Relaxed crystal structures

HgGa4As4S (R3m), relaxed in HSE06:
{"group": "R3m", "cell": {"a": 4.036, "c": 49.848}, "sites": [["Hg", "3a", 0, 0, 0], ["Ga", "3a", 0, 0, 0.1986], ["Ga", "3a", 0, 0, 0.4005], ["Ga", "3a", 0, 0, 0.5973], ["Ga", "3a", 0, 0, 0.7996], ["As", "3a", 0, 0, 0.0512], ["As", "3a", 0, 0, 0.248], ["As", "3a", 0, 0, 0.45], ["As", "3a", 0, 0, 0.849], ["S", "3a", 0, 0, 0.6433]]}

MgGa2Te2Se2 (C2), relaxed in HSE06:
{"group": "C2", "cell": {"a": 8.37, "b": 11.248, "c": 5.951, "beta": 133.09}, "sites": [["Mg", "2a", 0, 0, 0], ["Ga", "2a", 0, 0.5088, 0], ["Ga", "2b", 0, 0.2702, 0.5], ["Te", "4c", 0.2257, 0.6486, 0.4829], ["Se", "4c", 0.2268, 0.3791, 0.9851]]}

HgGa4As4S (Cm), relaxed in HSE06:
{"group": "Cm", "cell": {"a": 13.415, "b": 4.031, "c": 9.928, "beta": 119.07}, "sites": [["Hg", "2a", 0, 0, 0], ["Ga", "2a", 0.1905, 0, 0.7857], ["Ga", "2a", 0.3845, 0, 0.5835], ["Ga", "2a", 0.5885, 0, 0.3963], ["Ga", "2a", 0.793, 0, 0.1922], ["As", "2a", 0.2042, 0, 0.0395], ["S", "2a", 0.3744, 0, 0.8125], ["As", "2a", 0.5876, 0, 0.6444], ["As", "2a", 0.7857, 0, 0.4373], ["As", "2a", -0.0086, 0, 0.2533]]}
